Relaxed surfaces of CdZnGe2As4 (I-4)

Miller indices refer to the conventional cell with roughly a = 5.9 Å, c = 11.4 Å. A slab's termination, or an adsorbate's site, needn't be the most stable one. Unless it was free, the lattice is the bulk crystal's, which may come from another functional.

A (100) slab (16 As, 4 Cd, 8 Ge and 4 Zn atoms), relaxed in r2SCAN:
32
Lattice="5.8175 0 0 0 11.2898 0 0 0 25.8821" pbc="T T F"
As 1.876 4.97 7.193
As 3.675 6.732 7.265
Ge 5.773 5.807 8.613
Ge 2.503 8.513 8.673
Cd 0.63 10.449 8.807
Zn 2.59 3.371 8.871
As 4.615 4.098 9.931
As 1.529 1.439 9.985
As 4.226 9.7 10.037
As 1.213 7.132 10.205
Ge 2.984 0.014 11.409
Cd 2.944 5.568 11.377
Ge 0.067 2.75 11.499
Zn 5.688 8.522 11.636
As 4.372 1.406 12.831
As 1.538 9.858 12.862
As 1.371 4.213 13.02
As 4.354 7.051 13.051
Zn 3.039 2.877 14.246
Ge 2.842 8.395 14.383
Ge 5.742 5.659 14.473
Cd 5.783 11.213 14.505
As 1.696 1.487 15.677
As 4.501 4.055 15.845
As 1.379 7.083 15.897
As 4.111 9.742 15.951
Zn 0.319 9.016 17.011
Cd 2.279 4.805 17.075
Ge 0.405 2.868 17.209
Ge 2.953 0.162 17.269
As 5.051 1.087 18.617
As 1.033 10.615 18.689

A (110) slab (12 As, 3 Cd, 6 Ge and 3 Zn atoms), relaxed in r2SCAN with the first 8 atoms held:
24
Lattice="6.9848 0 0 -2.1394 6.649 0 0 0 24.7856" pbc="T T F"
Cd 0 0 11.317
As 0.09 2.613 11.304
Ge 2.423 3.325 11.317
As 2.386 5.763 11.331
As 3.599 2.45 13.266
Ge 3.492 0 13.374
Zn -1.07 3.325 13.374
As -0.947 5.797 13.482
As 2.36 6.095 6.892
As -0.231 2.488 7.147
Cd 2.124 3.612 7.587
Ge 6.56 0.144 7.687
As -0.912 5.8 9.1
Zn 1.471 6.633 9.173
Ge -1.075 3.346 9.262
As 3.624 2.462 9.378
As 0.052 2.472 15.425
As 2.519 5.913 15.387
Ge -0.001 0.026 15.451
Cd 2.584 3.279 15.596
Zn 3.208 0.321 17.042
Ge 5.511 3.452 17.017
As -1.154 5.848 17.531
As 3.587 2.548 17.993

A (121) slab (20 As, 5 Cd, 10 Ge and 5 Zn atoms), relaxed in r2SCAN with the first 14 atoms held:
40
Lattice="6.9848 0 0 0.2833 10.7886 0 0 0 26.6811" pbc="T T F"
Cd 4.845 9.284 11.252
As 5.792 3.099 11.461
Ge 3.492 2.353 11.885
As 4.755 6.874 12.26
Ge 2.423 6.21 12.519
As 3.386 0.129 12.919
Zn 1.353 10.068 13.153
As 2.459 3.951 13.436
Cd 6.985 3.137 13.787
As 1.23 7.741 13.996
Ge 5.915 6.995 14.421
As 6.895 0.727 14.796
Ge 4.562 0.064 15.054
As 5.808 4.771 15.454
As 6.911 9.171 7.425
As 6.085 0.825 7.692
As 5.235 5.487 8.059
Ge 5.024 7.803 8.138
Zn 3.871 0.781 8.642
As 3.411 9.296 8.929
Cd 2.916 4.892 9.013
Ge 1.177 8.569 9.504
As 2.345 2.343 9.684
Ge 6.967 1.476 9.925
As 1.165 6.261 10.362
Zn 5.801 5.412 10.543
As 0.295 10.153 11.064
Zn 3.504 3.975 15.661
As 4.815 8.58 15.954
As 3.215 1.599 16.413
Cd 2.263 7.906 16.49
Ge 0.945 0.775 17.042
As 2.39 5.335 17.313
Ge 6.995 4.815 17.625
Zn 6.372 8.364 17.873
Cd 4.926 1.884 18.242
As 1.384 9.572 18.375
As 0.319 2.571 18.679
As 5.865 6.32 19.178
Ge 3.413 6.44 19.227

A (102) slab (24 As, 6 Cd, 12 Ge and 6 Zn atoms), relaxed in r2SCAN with the first 16 atoms held:
48
Lattice="5.8175 0 0 0 16.2122 0 0 0 24.6925" pbc="T T F"
As 4.449 1.914 11.241
Ge 0 3.931 11.327
Zn 0 7.984 11.327
As 4.277 9.925 11.334
Cd 0 12.037 11.327
As 4.297 14.163 11.306
Ge 0 16.09 11.327
As 4.43 5.934 11.426
As 1.388 3.97 13.332
As 1.54 7.933 13.267
Cd 2.909 1.843 13.352
Ge 2.909 5.896 13.352
Ge 2.909 9.95 13.352
Zn 2.909 14.003 13.352
As 1.368 15.943 13.359
As 1.521 11.952 13.451
As 4.516 6.101 6.924
As 4.039 2.291 6.982
As 4.044 14.039 7.062
As 4.202 10.018 7.238
Cd 5.303 0.04 7.622
Ge 5.384 4.009 7.766
Ge 5.503 8.089 7.809
Zn 5.393 12.151 7.751
Zn 2.983 1.879 9.227
Cd 2.995 5.977 9.184
As 1.531 12.128 9.203
Ge 2.972 14.126 9.205
As 1.411 3.873 9.324
As 1.473 8.11 9.349
Ge 2.893 10.127 9.313
As 1.505 16.114 9.344
As 4.428 13.916 15.323
As 4.529 1.79 15.438
Zn 0.002 3.884 15.392
As 4.302 5.814 15.356
As 4.318 9.983 15.37
Ge 0.001 15.901 15.394
Cd 0.14 7.911 15.534
Ge 0.052 11.909 15.461
Ge 2.577 1.827 16.758
Ge 2.496 5.872 16.938
Zn 2.434 9.854 16.972
Cd 2.492 13.774 17.082
As 1.405 3.795 17.497
As 1.293 16.142 17.465
As 1.017 11.711 17.649
As 1.503 7.747 17.863

A (103) slab (32 As, 8 Cd, 16 Ge and 8 Zn atoms), relaxed in r2SCAN with the first 22 atoms held:
64
Lattice="10.7923 0 0 3.1359 11.2045 0 0 0 27.0191" pbc="T T F"
As 4.324 0.389 11.525
As 5.892 5.992 11.525
Cd 7.473 3.95 11.93
Cd 9.041 9.552 11.93
As 9.895 4.851 12.324
As 11.463 10.453 12.324
Ge 11.301 2.878 12.72
Ge 12.869 8.48 12.72
As 2.817 3.653 13.033
As 4.385 9.255 13.033
Ge 4.337 1.807 13.51
Ge 5.905 7.409 13.51
As 6.584 2.619 13.997
As 8.152 8.221 13.997
Zn 8.165 0.735 14.3
Zn 9.733 6.337 14.3
As 10.412 1.706 14.685
As 11.98 7.308 14.685
Cd 2.769 5.266 15.089
Cd 4.337 10.868 15.089
As 3.623 0.565 15.484
As 5.191 6.168 15.484
As 5.136 0.198 7.716
As 6.097 5.218 7.898
As 10.574 4.849 8.118
As 12.097 10.543 8.13
Ge 2.798 0.044 8.2
Zn 8.257 4.126 8.49
Zn 9.843 9.728 8.541
Cd 1.4 2.861 8.76
As 4.208 3.851 8.988
Cd 2.698 8.624 9.053
As 5.297 9.082 9.062
Ge 6.693 7.053 9.494
Ge 5.278 1.718 9.602
As 9.01 7.851 9.862
As 7.601 2.295 9.957
Ge 10.579 5.992 10.247
Ge 9.073 0.412 10.277
As 0.532 1.316 10.817
As 2.04 6.843 10.837
Zn 3.683 4.987 11.096
Zn 5.204 10.603 11.091
Ge 8.191 9.785 15.839
Ge 6.51 4.185 15.891
As 8.826 4.995 16.243
As 10.489 10.612 16.262
Ge 10.241 3.067 16.691
Ge 12.028 8.713 16.689
As 1.791 3.698 17.022
As 3.565 9.366 17.191
Zn 3.581 2.056 17.439
Zn 5.235 7.477 17.552
As 7.37 8.742 17.93
As 5.529 3.442 18.025
Cd 9.284 6.884 17.992
Cd 7.153 1.079 18.337
Ge 2.35 5.558 18.342
Ge 0.549 0.116 18.51
As 9.702 1.881 18.805
As 11.694 7.458 18.812
As 4.625 5.536 19.105
Ge 7.733 10.91 19.052
As 2.586 0.91 19.533

A (101) slab (24 As, 6 Cd, 12 Ge and 6 Zn atoms), relaxed in r2SCAN with the first 24 atoms held:
48
Lattice="6.9848 0 0 -2.1394 10.5782 0 0 0 30.5064" pbc="T T F"
Cd 4.562 1.11 11.681
Cd 0 6.399 11.681
As 3.386 3.343 12.361
As -1.177 8.632 12.361
Zn 1.07 2.709 12.974
Zn 3.492 7.999 12.974
As -0.09 4.767 13.721
As 2.333 10.056 13.721
Ge 4.562 4.309 14.267
Ge 0 9.598 14.267
As 0.947 1.072 14.829
As 3.369 6.361 14.829
Ge 5.632 0.62 15.559
Ge 1.07 5.909 15.559
As 4.599 2.766 16.154
As 0.037 8.055 16.154
Cd 2.139 2.219 16.852
Cd 4.562 7.509 16.852
As 0.963 4.453 17.533
As 3.386 9.742 17.533
Zn 5.632 3.819 18.145
Zn 1.07 9.108 18.145
As 2.049 0.588 18.893
As 4.472 5.877 18.893
As 6.151 1.448 7.512
Zn 3.93 1.951 8.352
As 2.41 3.835 8.401
As 4.592 9.735 8.363
Ge 0.145 3.077 9.146
As 5.919 5.224 9.456
Ge 2.675 8.843 9.57
As 1.066 10.554 9.623
Ge 3.688 4.734 10.301
Ge -1.17 10.204 10.504
As 2.541 6.902 10.95
As 0.033 1.73 11.126
Ge 6.709 0.08 19.472
Ge 2.18 5.404 19.459
As 5.43 2.158 20.037
As 0.909 7.438 19.973
Ge 3.09 1.778 20.796
Ge -1.268 6.621 20.881
As 4.563 8.876 21.3
Cd -0.299 3.973 21.451
As 2.316 4.034 21.486
Cd 1.955 9.047 21.747
Zn -0.802 10.137 22.415
As 3.284 0.651 22.978
